Relaxed structures: amorphous In52Si30Zn18 oxide

A learned potential made each cell by melting and quenching, and DFT then relaxed it at 0 K.

A cell of the glass, with its volume free (In20O61Si12Zn7), relaxed in r2SCAN+rVV10:
100
Lattice="10.9835 0 0 0 10.9835 0 0 0 10.9835" pbc="T T T"
O 5.048 9.401 0.092
In 6.626 0.387 0.381
O 6.235 4.492 0.419
O 10.091 10.837 0.509
O 2.555 8.496 0.568
In 0.974 9.996 0.556
O 0.768 2.453 0.709
In 9.636 1.882 0.828
O 3.873 5.891 0.782
In 1.977 6.523 1.103
Si 3.79 9.405 1.126
O 3.265 2.983 1.334
O 3.214 10.935 1.369
O 7.656 9.739 1.58
O 7.757 6.71 1.738
Si 1.737 3.141 1.872
O 1.249 4.682 2.101
O 6.499 1.307 2.172
In 5.115 5.018 2.184
O 10.23 7.442 2.534
O 4.408 8.886 2.522
O 1.009 9.882 2.623
O 9.241 1.829 2.82
In 6.566 8.425 2.78
Si 8.873 6.61 2.911
Zn 7.924 0.323 3.247
O 2.13 6.926 3.167
O 1.632 2.279 3.277
Zn 8.399 3.39 3.284
O 9.427 5.126 3.318
In 2.314 0.246 3.394
O 6.71 4.219 3.361
O 5.479 6.699 3.517
In 5.449 2.342 3.563
Zn 10.706 9.053 3.726
O 4.109 3.94 3.753
In 0.416 5.997 3.836
O 4.223 0.657 4.141
In 3.728 7.652 4.141
O 6.418 10.016 4.13
O 8.09 7.243 4.241
O 9.186 10.144 4.327
Zn 6.777 5.681 4.64
O 7.036 1.944 4.826
In 2.427 3.554 4.844
Si 5.139 10.525 4.973
O 0.066 7.642 5.195
O 0.671 4.57 5.28
O 1.598 10.687 5.288
O 4.204 9.253 5.42
O 10.341 1.035 5.766
Si 9.365 10.676 5.852
O 3.727 6.674 6.042
Si 0.896 0.797 6.216
O 5.633 0.383 6.262
O 1.601 2.259 6.269
In 9.205 7.524 6.297
Si 7.207 1.577 6.406
In 10.167 3.7 6.38
O 8.675 5.354 6.356
O 6.02 5.29 6.493
O 8.047 0.174 6.609
O 3.664 3.983 6.563
O 8.417 2.738 6.744
O 9.964 9.463 6.75
Si 4.371 5.409 6.852
Zn 0.749 8.503 6.901
Zn 3.947 8.33 7.197
Si 7.416 5.694 7.392
O 7.479 7.3 7.447
O 0.784 0.294 7.763
Zn 2.807 2.678 7.785
O 3.329 0.703 7.932
O 6.501 1.983 7.874
O 2.277 9.133 7.894
O 10.76 7.074 8.01
In 5.357 0.292 8.315
O 10.373 3.417 8.395
O 4.176 5.889 8.368
Si 2.136 10.679 8.423
O 5.131 9.125 8.484
O 7.389 4.87 8.799
In 8.294 2.87 8.899
O 2.413 3.206 9.542
Si 10.709 7.191 9.621
Si 5.944 8.708 9.839
O 7.234 9.725 9.84
In 0.475 3.944 10.041
O 2.055 10.938 10.016
In 4.996 5.457 10.102
O 5.081 1.096 10.198
O 9.174 7.082 10.238
O 6.233 7.179 10.188
O 0.023 8.69 10.178
O 8.127 1.509 10.416
O 0.733 6.082 10.375
In 3.196 1.621 10.771
O 9.426 3.93 10.895
In 8.001 5.519 10.92
In 8.952 9.178 10.958

A cell of the glass, with its volume free (In20O59Si11Zn7), relaxed in r2SCAN+rVV10:
97
Lattice="10.9018 0 0 0 10.9018 0 0 0 10.9018" pbc="T T T"
O 3.367 5.874 0.038
O 8.072 8.873 0.056
O 4.934 10.547 0.077
O 10.451 10.674 0.519
O 7.428 1.064 0.604
In 9.379 1.579 0.625
Zn 5.958 2.235 0.713
O 8.595 6.114 0.658
In 6.69 5.327 0.812
Zn 9.415 9.032 1.402
O 2.733 10.352 1.36
Si 4.231 0.065 1.475
In 2.571 2.983 1.525
O 4.242 1.704 1.588
Si 3.786 6.095 1.614
O 0.64 6.095 1.703
O 9.987 3.108 1.825
O 6.853 3.521 1.878
O 5.34 6.437 1.853
O 0.458 8.679 1.948
In 9.782 5.102 2.076
O 2.841 7.334 2.158
O 3.406 4.687 2.427
Si 1.243 7.388 2.518
In 0.923 10.706 2.466
O 5.138 10.223 2.597
O 9.835 0.487 2.955
O 1.536 1.938 2.966
O 8.744 8.576 3.164
O 7.932 5.232 3.257
Si 7.183 3.786 3.425
In 10.269 2.38 3.819
Zn 8.634 10.358 4.031
O 8.045 2.575 4.101
O 10.443 4.502 4.149
In 7.742 7.12 4.063
O 0.977 7.251 4.101
Si 5.243 10.35 4.202
Zn 4.081 4.499 4.32
O 5.855 3.755 4.373
O 1.7 10.453 4.403
O 4.492 0.834 4.613
O 6.799 10.669 4.647
In 2.458 1.501 4.926
O 3.843 6.41 4.865
O 4.744 8.97 4.876
In 6.388 1.835 5.231
Zn 10.421 8.005 5.175
O 9.219 6.508 5.427
O 6.339 6.859 5.383
O 3.012 3.442 5.535
Si 4.901 7.482 5.532
O 0.152 1.642 5.608
Si 9.996 5.067 5.639
O 9.572 9.67 5.662
In 2.079 6.654 5.823
In 0.663 10.418 6.221
O 9.238 3.973 6.528
O 0.426 5.561 6.459
O 1.01 8.276 6.685
O 2.255 0.728 6.957
O 8.221 1.243 7.027
O 5.621 1.571 7.063
O 4.49 7.659 7.092
In 10.095 2.261 7.399
In 2.974 3.616 7.611
In 8.696 9.876 7.571
O 2.498 5.799 7.879
O 7.43 8.296 7.939
Si 6.908 1.439 8.008
O 10.439 0.007 8.064
O 4.927 4.539 8.103
O 0.96 3.239 8.206
In 0.541 6.824 8.244
In 5.614 9.16 8.17
Si 2.97 0.635 8.418
O 3.969 10.251 8.366
O 7.049 2.843 8.837
O 6.944 10.893 8.804
O 3.542 2.069 8.852
In 4.194 6.373 8.905
O 9.936 8.153 8.854
Si 6.097 4.126 9.161
O 6.876 5.567 9.466
O 1.975 0.016 9.596
Si 0.385 3.667 9.677
O 0.044 5.305 9.671
In 8.229 7.24 9.699
In 0.238 9.755 9.712
O 9.977 2.681 9.755
O 4.905 8.031 9.835
O 1.594 8.009 9.92
In 3.27 9.29 10.311
O 5.456 3.845 10.633
Zn 1.439 6.11 10.826
Zn 6.861 10.288 10.833
O 1.479 3.578 10.861

A cell of the glass, with its volume free (In20O61Si12Zn7), relaxed in r2SCAN+rVV10:
100
Lattice="10.8578 0 0 0 10.8578 0 0 0 10.8578" pbc="T T T"
In 3.237 8.967 0.066
O 5.866 1.174 0.157
O 1.846 3.903 0.296
O 3.314 1.751 0.472
In 10.01 5.671 0.624
Zn 7.578 0.475 0.687
O 9.138 1.82 0.733
Zn 8.326 8.27 0.709
O 6.936 3.718 0.896
O 3.915 7.004 0.878
Si 4.571 0.973 1.141
O 0.744 0.533 1.277
O 4.24 10.278 1.303
In 5.835 6.512 1.624
O 1.83 8.886 1.713
O 1.013 5.778 1.838
O 6.67 8.471 1.843
Si 1.969 4.45 1.86
O 9.434 4.117 2.022
O 9.434 7.173 1.982
In 10.634 2.263 2.103
Si 7.785 3.924 2.235
Si 1.2 10.25 2.358
O 4.828 1.817 2.524
O 3.429 4.766 2.528
Zn 3.302 6.92 2.75
O 7.473 10.846 2.668
O 1.514 3.198 2.823
O 7.205 5.385 2.774
O 10.667 9.583 2.976
In 0.513 7.575 3.063
Si 6.664 9.455 3.109
O 7.692 2.824 3.443
O 5.077 7.023 3.54
O 2.148 10.843 3.58
In 3.558 3.002 3.814
O 10.359 1.343 3.899
In 8.278 6.743 3.891
O 5.396 10.039 3.924
In 6.308 1.315 4.043
O 2.336 7.775 4.142
O 7.742 8.834 4.226
In 9.247 10.395 4.244
O 9.35 4.746 4.801
O 10.174 7.139 4.754
In 3.591 9.354 4.757
O 4.675 1.87 5.149
In 9.276 2.66 5.104
In 1.35 0.781 5.377
O 7.981 0.8 5.378
In 5.076 6.279 5.44
O 1.048 5.41 5.517
Si 10.345 5.751 5.623
O 7.213 6.661 5.714
O 3.035 3.815 5.795
O 10.796 10.141 5.756
O 5.821 4.438 5.962
O 0.353 2.345 6.204
O 4.855 8.327 6.23
O 2.984 10.689 6.298
Si 2.279 5.076 6.537
In 6.923 8.615 6.609
Zn 4.71 3.086 6.691
O 3.344 6.281 6.693
O 8.979 8.665 6.845
In 7.643 4.866 6.881
O 8.469 2.976 6.968
O 9.705 5.716 7.118
Si 10.249 9.581 7.171
O 6.425 10.41 7.498
In 7.78 1.084 7.565
In 4.424 0.19 7.844
O 0.445 8.473 7.821
Zn 3.84 7.825 7.932
O 1.674 4.762 8.001
O 5.396 2.033 8.13
In 0.732 2.969 8.087
O 9.8 10.788 8.161
Zn 9.288 7.193 8.258
O 7.373 7.351 8.364
O 2.462 2.21 8.95
O 6.808 4.84 8.868
O 3.856 9.47 9.002
O 4.983 6.737 9.196
O 7.934 2.094 9.43
Si 6.544 6.386 9.353
Si 0.856 8.029 9.358
O 2.257 7.243 9.488
O 10.61 2.012 9.612
In 6.091 3.071 9.925
O 10.402 7.18 9.912
O 4.157 3.995 10.13
O 9.523 4.277 10.076
Zn 3.493 5.841 10.094
O 1.104 9.444 10.103
Si 9.233 2.704 10.186
Si 2.928 2.922 10.307
In 10.473 10.847 10.286
O 7.186 6.631 10.851
O 8.714 9.946 10.851

A cell of the glass, with its volume free (In20O59Si11Zn7), relaxed in r2SCAN+rVV10:
97
Lattice="10.9096 0 0 0 10.9096 0 0 0 10.9096" pbc="T T T"
O 8.486 3.562 0.159
O 4.146 5.246 0.218
O 7.309 1.261 0.498
In 2.093 5.608 0.581
O 4.758 10.835 0.64
O 7.201 7.318 0.695
Zn 0.319 10.445 0.765
O 2.105 1.823 1.057
In 3.451 9.258 1.091
O 9.897 8.929 1.188
Si 5.979 0.62 1.377
In 9.393 2.182 1.527
O 10.878 6.069 1.633
In 4.79 3.798 1.677
O 2.537 7.248 1.782
O 5.547 1.92 2.312
Si 1.722 2.751 2.293
O 0.134 3.199 2.348
O 1.755 9.832 2.263
O 6.779 10.445 2.297
O 10.155 0.51 2.395
O 2.707 4.094 2.396
Zn 6.586 7.101 2.421
In 0.624 7.958 2.444
O 6.346 5.08 2.49
O 4.867 8.192 2.669
In 8.79 9.827 2.818
O 8.022 3.04 3.209
Zn 10.558 4.932 3.181
Si 7.483 4.541 3.565
In 0.829 0.138 3.655
O 2 1.93 3.701
O 8.746 5.571 3.744
O 7.613 8.194 3.699
In 3.535 7.123 3.876
O 10.514 9.13 3.952
In 5.865 9.452 4.056
In 6.576 1.65 4.296
O 8.159 0.212 4.391
O 1.587 7.385 4.391
O 4.931 0.25 4.528
O 4.843 2.839 4.831
Zn 2.343 4.253 4.755
O 0.478 4.466 4.818
O 4.011 5.251 4.788
O 6.704 4.578 4.998
In 8.691 7.244 5.194
In 3.349 1.232 5.266
Si 5.163 4.282 5.524
O 4.716 8.034 5.461
O 1.78 10.664 5.45
In 0.856 8.815 5.744
O 6.658 9.493 6.133
O 2.621 2.889 6.285
In 8.388 10.559 6.337
O 7.038 1.68 6.383
O 9.613 8.834 6.37
O 6.978 6.93 6.464
In 10.482 4.353 6.612
Si 5.892 8.139 6.576
O 9.525 6.176 6.798
O 5.224 4.369 7.112
O 8.593 3.734 7.298
O 1.765 5.074 7.331
O 1.032 7.507 7.341
Si 7.989 2.235 7.534
O 9.159 1.079 7.645
Si 2.044 3.456 7.673
In 7.731 5.623 7.929
O 0.508 3.011 7.973
O 5.471 8.28 8.121
Si 1.846 6.444 8.231
In 10.094 8.017 8.309
O 3.055 9.334 8.32
O 3.446 6.715 8.371
O 0.396 9.869 8.367
O 2.154 0.866 8.835
Si 4.046 8.18 8.851
O 7.242 2.347 8.963
O 2.941 3.412 9.01
Si 1.857 10.218 9.023
Zn 9.793 0.067 9.206
In 4.758 4.33 9.153
O 8.742 9.354 9.208
O 6.363 5.545 9.379
O 9.096 6.509 9.456
O 1.161 6.473 9.692
In 1.26 2.207 10.1
O 4.307 8.105 10.431
Si 7.194 2.664 10.531
O 1.813 9.744 10.584
O 10.394 1.134 10.689
O 5.686 3.178 10.753
O 0.747 4.097 10.782
In 9.999 5.274 10.769
Zn 5.646 6.689 10.76
Zn 8.475 8.36 10.79

A cell of the glass, with its volume free (In20O61Si12Zn7), relaxed in r2SCAN+rVV10:
100
Lattice="10.8772 0 0 0 10.8772 0 0 0 10.8772" pbc="T T T"
O 5.293 1.104 0.092
In 7.53 9.163 0.097
Si 10.757 3.575 0.371
Si 4.475 10.55 0.425
O 4.632 6.438 0.5
Si 0.483 9.608 0.469
O 1.489 8.295 0.65
O 1.328 3.137 0.807
O 10.357 5.147 0.841
O 9.638 2.58 1.028
O 4.203 3.535 0.999
O 5.506 9.452 1.074
Zn 1.547 1.229 1.331
O 8.061 10.71 1.346
O 3.372 0.196 1.513
Si 4.348 5.109 1.481
In 1.194 6.258 1.543
O 7.619 7.53 1.609
Zn 5.65 7.45 1.897
O 0.298 10.352 1.915
O 9.98 7.862 2.327
O 5.695 5.17 2.374
O 3.04 5.528 2.372
O 7.567 2.183 2.801
Si 8.517 7.781 2.993
O 0.87 1.838 3.16
In 9.682 2.394 3.173
O 2.616 8.669 3.229
In 7.399 0.113 3.277
In 0.594 8.874 3.314
In 3.837 10.238 3.368
In 6.317 3.586 3.508
O 0.971 6.583 3.687
O 5.163 7.644 3.726
O 7.966 9.017 3.939
O 8.419 6.511 3.975
O 5.543 0.092 4.118
In 3.228 6.871 4.091
O 9.256 0.586 4.214
O 4.507 2.907 4.23
O 2.864 0.715 4.639
Si 1.6 1.73 4.605
O 9.549 3.856 4.584
Zn 6.421 6.532 4.718
In 10.259 5.763 4.799
O 2.036 3.238 5.082
O 6.578 4.718 5.169
O 0.027 9.522 5.173
Si 3.595 3.7 5.304
O 3.672 5.314 5.437
Si 10.177 0.095 5.451
O 0.464 1.19 5.648
In 4.939 1.163 5.861
O 3.035 7.991 6.037
Zn 7.677 8.99 6.007
O 6.838 2.079 6.194
In 8.061 3.83 6.286
O 6.231 7.605 6.403
Zn 1.249 8.624 6.484
O 8.935 5.725 6.592
O 0.226 6.924 6.562
O 4.05 2.988 6.728
O 6.34 10.287 6.718
O 9.23 10.745 6.751
In 4.654 9.034 7.018
Zn 3.148 6.335 7.103
O 3.736 0.011 7.287
O 9.443 2.692 7.366
Si 9.722 6.829 7.455
O 8.891 8.229 7.458
In 7.571 0.886 7.683
O 2.014 5.05 7.85
O 1.159 1.952 8.103
O 6.959 4.708 8.133
O 0.98 9.486 8.148
In 6.412 6.691 8.213
In 2.763 3.262 8.29
O 4.34 7.344 8.445
Si 10.499 2.33 8.502
In 9.842 9.809 8.645
In 2.286 0.123 8.799
O 9.964 6.408 9.028
Zn 0.77 5.541 9.19
O 9.951 1.053 9.344
O 7.448 2.323 9.316
O 7.814 10.467 9.359
Si 6.817 3.809 9.474
O 5.205 3.498 9.584
O 10.594 3.625 9.591
O 3.178 1.975 9.84
O 7.339 7.421 9.865
O 3.795 9.77 10.021
In 3.248 7.646 10.294
O 2.053 5.936 10.524
O 9.959 9.113 10.626
O 1.216 10.85 10.58
Si 4.473 2.504 10.655
In 8.414 1.251 10.815
O 7.454 4.515 10.762
In 8.674 6.156 10.831

A cell of the glass, with its volume free (In20O61Si12Zn7), relaxed in r2SCAN+rVV10:
100
Lattice="10.683 0 0 0 10.683 0 0 0 10.683" pbc="T T T"
O 5.211 1.345 0.029
O 9.416 8.694 0.128
O 2.074 3.506 0.318
O 5.795 9.383 0.299
In 3.941 10.333 0.289
In 3.84 4.511 0.415
O 9.75 4.23 0.531
In 7.655 4.367 0.6
In 0.821 9.123 0.632
O 4.83 6.477 0.722
O 2.102 0.591 0.984
O 2.875 8.551 0.962
In 6.954 0.296 1.125
O 7.473 6.494 1.198
In 0.757 5.191 1.285
O 9.085 0.946 1.529
Si 3.686 7.295 1.596
O 2.688 5.999 1.756
O 0.168 7.185 1.833
In 8.781 7.947 2.04
O 4.199 3.091 2.275
O 6.618 4.023 2.341
O 10.552 9.637 2.532
Zn 6.068 6.029 2.602
O 7.511 9.505 2.589
O 4.017 10.647 2.618
In 2.587 1.618 2.667
O 4.615 8.044 2.738
Si 9.862 0.417 2.826
O 6.38 1.412 2.888
O 1.13 4.01 2.919
Si 5.675 2.878 3.028
O 0.43 1.368 3.356
Si 4.089 9.367 3.596
O 4.493 5.664 3.691
In 0.666 8.007 3.769
In 2.862 4.561 3.905
Zn 10.5 3.204 3.991
O 9.281 7.374 4.099
O 9.043 0.453 4.249
O 2.626 8.871 4.151
O 7.135 5.95 4.264
In 6.967 10.541 4.389
O 2.762 2.487 4.502
O 5.479 3.202 4.637
O 1.59 6.319 4.668
O 9.593 4.794 4.803
Si 8.599 6.093 4.865
O 5.046 9.686 4.884
Zn 5.554 5.375 5.231
In 0.135 0.452 5.518
O 0.29 9.067 5.595
O 0.499 2.759 5.849
O 6.721 1.474 5.9
In 2.826 7.539 5.853
In 0.632 5.11 6.14
O 7.664 9.422 6.15
O 2.112 0.759 6.209
Si 2.438 2.494 6.173
O 2.614 4.235 6.196
Si 5.671 2.691 6.269
O 4.712 6.824 6.317
Zn 9.317 8.398 6.351
O 8.452 6.527 6.457
O 4.134 2.171 6.698
O 5.945 4.249 6.843
In 6.19 8.16 7.13
In 3.962 0.056 7.15
O 9.712 1.272 7.227
O 2.963 8.927 7.288
O 1.361 6.622 7.366
In 7.478 0.46 7.578
Si 10.653 2.599 7.561
O 10.138 4.207 7.663
Zn 7.415 5.391 7.774
O 1.628 2.515 7.877
Zn 4.408 5.486 7.861
O 5.686 9.991 7.907
O 9.967 9.02 8.103
O 6.257 2.116 8.244
In 1.301 9.59 8.266
O 5.936 6.48 8.544
O 7.723 8.135 8.86
Si 1.632 6.447 8.96
O 3.014 0.209 9.094
O 3.053 5.681 9.224
O 10.317 2.686 9.333
O 8.36 4.835 9.305
Si 8.911 9.11 9.335
Si 9.927 4.358 9.481
O 8.228 10.614 9.475
O 1.433 7.913 9.609
O 0.459 5.501 9.652
Si 6.074 2.396 9.826
O 0.381 0.038 9.852
In 1.78 1.754 9.921
O 5.581 3.946 10.11
Zn 9.438 1.247 10.321
In 6.352 7.511 10.326
O 7.541 2.304 10.589
